Relaxed structures from a DFT study of TiCl3 adsorbed on Si-terminated C49-TiSi2(021) (axes a < c < b)

They can include metastable forms and reference structures, such as a clean host or a free molecule. Learned potentials proposed many of the starting structures, and made any amorphous part.

A slab (Cl3Si60Ti31), relaxed in rev-vdW-DF2 with the first 50 atoms held:
94
Lattice="11.7086 0 0 -1.6479 11.592 0 0 0 25" pbc="T T F"
Si 1.822 2.099 6
Si 10.859 4.418 6
Si 8.188 6.736 6
Si 5.517 9.055 6
Si 2.845 11.373 6
Si 8.806 2.053 6.371
Si 6.135 4.371 6.371
Si 3.464 6.689 6.371
Si 0.793 9.008 6.371
Si 9.83 11.326 6.371
Ti 7.108 0.096 7.026
Ti 4.437 2.414 7.026
Ti 1.766 4.732 7.026
Ti -0.906 7.051 7.026
Ti 8.132 9.369 7.026
Ti 11.299 2.226 7.299
Ti 8.627 4.544 7.299
Ti 5.956 6.863 7.299
Ti 3.285 9.181 7.299
Ti 0.614 11.499 7.299
Si 9.6 0.269 7.954
Si 6.929 2.587 7.954
Si 4.258 4.906 7.954
Si 1.586 7.224 7.954
Si -1.085 9.543 7.954
Si 4.876 0.222 8.325
Si 2.205 2.541 8.325
Si -0.466 4.859 8.325
Si 8.571 7.177 8.325
Si 5.9 9.496 8.325
Si 0.732 0.844 9.162
Si 9.77 3.162 9.162
Si 7.098 5.481 9.162
Si 4.427 7.799 9.162
Si 1.756 10.117 9.162
Si 7.717 0.797 9.533
Si 5.045 3.115 9.533
Si 2.374 5.434 9.533
Si -0.297 7.752 9.533
Si 8.74 10.07 9.533
Ti 3.347 1.158 10.188
Ti 0.676 3.477 10.188
Ti 9.713 5.795 10.188
Ti 7.042 8.114 10.188
Ti 4.371 10.432 10.188
Ti 10.209 0.97 10.46
Ti 7.538 3.289 10.46
Ti 4.866 5.607 10.46
Ti 2.195 7.926 10.46
Ti -0.476 10.244 10.46
Si 5.839 1.343 11.138
Si 3.173 3.672 11.136
Si 0.514 5.988 11.132
Si 9.555 8.294 11.136
Si 6.874 10.607 11.138
Si 1.123 1.322 11.477
Si 10.181 3.636 11.511
Si 7.517 5.934 11.478
Si 4.825 8.24 11.481
Si 2.136 10.573 11.481
Si 8.711 1.942 12.32
Si 6.013 4.262 12.317
Si 9.74 11.19 12.317
Si 3.419 6.649 12.552
Si 0.759 8.958 12.552
Si 1.236 4.127 12.741
Si 10.278 6.441 12.741
Si 3.921 1.857 12.791
Si 7.652 8.781 12.791
Si 4.976 11.13 12.785
Ti 11.253 2.14 13.318
Ti 8.549 4.487 13.318
Ti 6.013 6.802 13.281
Ti 3.322 9.224 13.283
Ti 0.546 11.547 13.28
Ti 6.475 2.084 13.612
Ti 3.737 4.365 13.638
Ti 1.051 6.607 13.647
Ti 10.161 8.951 13.638
Ti 7.518 11.341 13.612
Si -0.648 4.649 14.24
Si 2.078 2.439 14.293
Si 8.489 7.037 14.292
Si 4.842 0.215 14.387
Si 5.897 9.461 14.387
Si 8.892 2.151 14.637
Si 6.16 4.505 14.627
Si 9.959 11.369 14.627
Si 4.471 7.668 15.027
Si 1.619 10.141 15.025
Cl 2.364 5.653 15.602
Cl -0.079 7.773 15.601
Ti 2.293 8.038 16.202
Cl 2.862 8.695 18.223

A slab (Cl3Si60Ti31), relaxed in rev-vdW-DF2 with the first 50 atoms held:
94
Lattice="11.7086 0 0 -1.6479 11.592 0 0 0 25" pbc="T T F"
Si 1.822 2.099 6
Si 10.859 4.418 6
Si 8.188 6.736 6
Si 5.517 9.055 6
Si 2.845 11.373 6
Si 8.806 2.053 6.371
Si 6.135 4.371 6.371
Si 3.464 6.689 6.371
Si 0.793 9.008 6.371
Si 9.83 11.326 6.371
Ti 7.108 0.096 7.026
Ti 4.437 2.414 7.026
Ti 1.766 4.732 7.026
Ti -0.906 7.051 7.026
Ti 8.132 9.369 7.026
Ti 11.299 2.226 7.299
Ti 8.627 4.544 7.299
Ti 5.956 6.863 7.299
Ti 3.285 9.181 7.299
Ti 0.614 11.499 7.299
Si 9.6 0.269 7.954
Si 6.929 2.587 7.954
Si 4.258 4.906 7.954
Si 1.586 7.224 7.954
Si -1.085 9.543 7.954
Si 4.876 0.222 8.325
Si 2.205 2.541 8.325
Si -0.466 4.859 8.325
Si 8.571 7.177 8.325
Si 5.9 9.496 8.325
Si 0.732 0.844 9.162
Si 9.77 3.162 9.162
Si 7.098 5.481 9.162
Si 4.427 7.799 9.162
Si 1.756 10.117 9.162
Si 7.717 0.797 9.533
Si 5.045 3.115 9.533
Si 2.374 5.434 9.533
Si -0.297 7.752 9.533
Si 8.74 10.07 9.533
Ti 3.347 1.158 10.188
Ti 0.676 3.477 10.188
Ti 9.713 5.795 10.188
Ti 7.042 8.114 10.188
Ti 4.371 10.432 10.188
Ti 10.209 0.97 10.46
Ti 7.538 3.289 10.46
Ti 4.866 5.607 10.46
Ti 2.195 7.926 10.46
Ti -0.476 10.244 10.46
Si 5.843 1.337 11.142
Si 3.174 3.651 11.13
Si 0.5 5.989 11.138
Si 9.555 8.293 11.142
Si 6.87 10.608 11.132
Si 1.124 1.332 11.483
Si 10.187 3.637 11.514
Si 7.51 5.954 11.507
Si 4.845 8.256 11.496
Si 2.153 10.582 11.496
Si 8.716 1.942 12.324
Si 6.037 4.262 12.317
Si 9.741 11.197 12.32
Si 3.343 6.579 12.355
Si 0.763 8.981 12.542
Si 3.932 1.837 12.81
Si 1.256 4.146 12.777
Si 10.27 6.431 12.762
Si 7.642 8.783 12.786
Si 4.973 11.099 12.8
Ti 11.258 2.153 13.324
Ti 8.564 4.476 13.326
Ti 5.921 6.815 13.324
Ti 3.341 9.129 13.308
Ti 0.537 11.562 13.295
Ti 6.468 2.06 13.613
Ti 3.789 4.376 13.588
Ti 1.066 6.663 13.629
Ti 10.163 8.944 13.65
Ti 7.508 11.322 13.613
Si 2.118 2.493 14.34
Si -0.575 4.683 14.301
Si 8.434 7.047 14.306
Si 5.867 9.382 14.332
Si 4.842 0.165 14.406
Si 8.893 2.138 14.641
Si 6.206 4.467 14.636
Si 9.947 11.374 14.631
Si 3.577 6.783 14.698
Si 1.591 10.082 15.014
Cl -0.15 7.806 15.532
Ti 2.243 8.001 16.409
Cl 3.741 9.235 17.478
Cl 1.623 6.418 17.856

A slab (Cl3Si60Ti31), relaxed in rev-vdW-DF2 with the first 50 atoms held:
94
Lattice="11.7086 0 0 -1.6479 11.592 0 0 0 25" pbc="T T F"
Si 1.822 2.099 6
Si 10.859 4.418 6
Si 8.188 6.736 6
Si 5.517 9.055 6
Si 2.845 11.373 6
Si 8.806 2.053 6.371
Si 6.135 4.371 6.371
Si 3.464 6.689 6.371
Si 0.793 9.008 6.371
Si 9.83 11.326 6.371
Ti 7.108 0.096 7.026
Ti 4.437 2.414 7.026
Ti 1.766 4.732 7.026
Ti -0.906 7.051 7.026
Ti 8.132 9.369 7.026
Ti 11.299 2.226 7.299
Ti 8.627 4.544 7.299
Ti 5.956 6.863 7.299
Ti 3.285 9.181 7.299
Ti 0.614 11.499 7.299
Si 9.6 0.269 7.954
Si 6.929 2.587 7.954
Si 4.258 4.906 7.954
Si 1.586 7.224 7.954
Si -1.085 9.543 7.954
Si 4.876 0.222 8.325
Si 2.205 2.541 8.325
Si -0.466 4.859 8.325
Si 8.571 7.177 8.325
Si 5.9 9.496 8.325
Si 0.732 0.844 9.162
Si 9.77 3.162 9.162
Si 7.098 5.481 9.162
Si 4.427 7.799 9.162
Si 1.756 10.117 9.162
Si 7.717 0.797 9.533
Si 5.045 3.115 9.533
Si 2.374 5.434 9.533
Si -0.297 7.752 9.533
Si 8.74 10.07 9.533
Ti 3.347 1.158 10.188
Ti 0.676 3.477 10.188
Ti 9.713 5.795 10.188
Ti 7.042 8.114 10.188
Ti 4.371 10.432 10.188
Ti 10.209 0.97 10.46
Ti 7.538 3.289 10.46
Ti 4.866 5.607 10.46
Ti 2.195 7.926 10.46
Ti -0.476 10.244 10.46
Si 5.84 1.332 11.136
Si 3.177 3.652 11.126
Si 6.863 10.615 11.126
Si 0.5 5.995 11.17
Si 9.559 8.294 11.17
Si 1.129 1.315 11.47
Si 10.168 3.628 11.493
Si 7.504 5.941 11.493
Si 4.837 8.258 11.47
Si 2.121 10.538 11.495
Si 8.7 1.937 12.312
Si 6.035 4.249 12.312
Si 3.341 6.566 12.303
Si 9.725 11.187 12.303
Si 0.744 8.952 12.668
Si 3.932 1.839 12.785
Si 1.275 4.144 12.775
Si 10.324 6.499 12.829
Si 7.618 8.801 12.775
Si 4.962 11.108 12.785
Ti 11.254 2.14 13.268
Ti 8.561 4.468 13.312
Ti 5.878 6.806 13.268
Ti 3.36 9.104 13.311
Ti 0.526 11.563 13.312
Ti 6.464 2.051 13.614
Ti 3.803 4.385 13.601
Ti 7.501 11.338 13.601
Ti 1.156 6.604 13.722
Ti 10.07 9.03 13.722
Si 2.132 2.48 14.34
Si -0.625 4.461 14.281
Si 8.2 6.965 14.281
Si 5.85 9.415 14.34
Si 4.818 0.155 14.405
Si 8.909 2.156 14.625
Si 6.223 4.487 14.625
Si 3.619 6.797 14.602
Si 9.914 11.495 14.602
Si 1.624 9.965 14.986
Ti 10.255 6.419 15.584
Cl 0.88 6.765 16.144
Cl 10.269 8.778 16.144
Cl 9.264 5.282 17.21

A slab (Cl3Si60Ti31), relaxed in rev-vdW-DF2 with the first 50 atoms held:
94
Lattice="11.7086 0 0 -1.6479 11.592 0 0 0 25" pbc="T T F"
Si 1.822 2.099 6
Si 10.859 4.418 6
Si 8.188 6.736 6
Si 5.517 9.055 6
Si 2.845 11.373 6
Si 8.806 2.053 6.371
Si 6.135 4.371 6.371
Si 3.464 6.689 6.371
Si 0.793 9.008 6.371
Si 9.83 11.326 6.371
Ti 7.108 0.096 7.026
Ti 4.437 2.414 7.026
Ti 1.766 4.732 7.026
Ti -0.906 7.051 7.026
Ti 8.132 9.369 7.026
Ti 11.299 2.226 7.299
Ti 8.627 4.544 7.299
Ti 5.956 6.863 7.299
Ti 3.285 9.181 7.299
Ti 0.614 11.499 7.299
Si 9.6 0.269 7.954
Si 6.929 2.587 7.954
Si 4.258 4.906 7.954
Si 1.586 7.224 7.954
Si -1.085 9.543 7.954
Si 4.876 0.222 8.325
Si 2.205 2.541 8.325
Si -0.466 4.859 8.325
Si 8.571 7.177 8.325
Si 5.9 9.496 8.325
Si 0.732 0.844 9.162
Si 9.77 3.162 9.162
Si 7.098 5.481 9.162
Si 4.427 7.799 9.162
Si 1.756 10.117 9.162
Si 7.717 0.797 9.533
Si 5.045 3.115 9.533
Si 2.374 5.434 9.533
Si -0.297 7.752 9.533
Si 8.74 10.07 9.533
Ti 3.347 1.158 10.188
Ti 0.676 3.477 10.188
Ti 9.713 5.795 10.188
Ti 7.042 8.114 10.188
Ti 4.371 10.432 10.188
Ti 10.209 0.97 10.46
Ti 7.538 3.289 10.46
Ti 4.866 5.607 10.46
Ti 2.195 7.926 10.46
Ti -0.476 10.244 10.46
Si 5.845 1.337 11.136
Si 9.538 8.294 11.136
Si 6.866 10.609 11.134
Si 3.174 3.664 11.186
Si 0.51 5.976 11.186
Si 1.13 1.301 11.494
Si 10.167 3.621 11.494
Si 7.493 5.949 11.487
Si 4.825 8.258 11.498
Si 2.164 10.574 11.487
Si 8.695 1.93 12.311
Si 5.999 4.258 12.326
Si 3.352 6.56 12.342
Si 0.7 8.857 12.326
Si 9.724 11.198 12.311
Si 3.941 1.833 12.825
Si 10.297 6.478 12.825
Si 7.618 8.786 12.805
Si 4.955 11.097 12.805
Si 1.261 4.151 12.872
Ti 11.22 2.136 13.299
Ti 8.539 4.486 13.276
Ti 5.926 6.8 13.307
Ti 3.227 9.142 13.307
Ti 0.568 11.404 13.276
Ti 6.466 2.055 13.62
Ti 10.162 9.009 13.62
Ti 7.489 11.327 13.615
Ti 3.781 4.385 13.782
Ti 1.138 6.679 13.782
Si 2.021 2.145 14.299
Si 10.877 4.622 14.3
Si 4.806 0.111 14.364
Si 8.471 7.092 14.364
Si 5.821 9.405 14.374
Si 8.891 2.167 14.625
Si 6.278 4.487 14.624
Si 3.666 6.922 14.624
Si 0.888 9.165 14.624
Si 9.932 11.425 14.625
Ti 1.155 4.027 15.699
Cl 3.479 4.223 16.31
Cl 1.022 6.355 16.31
Cl 0.11 2.825 17.237
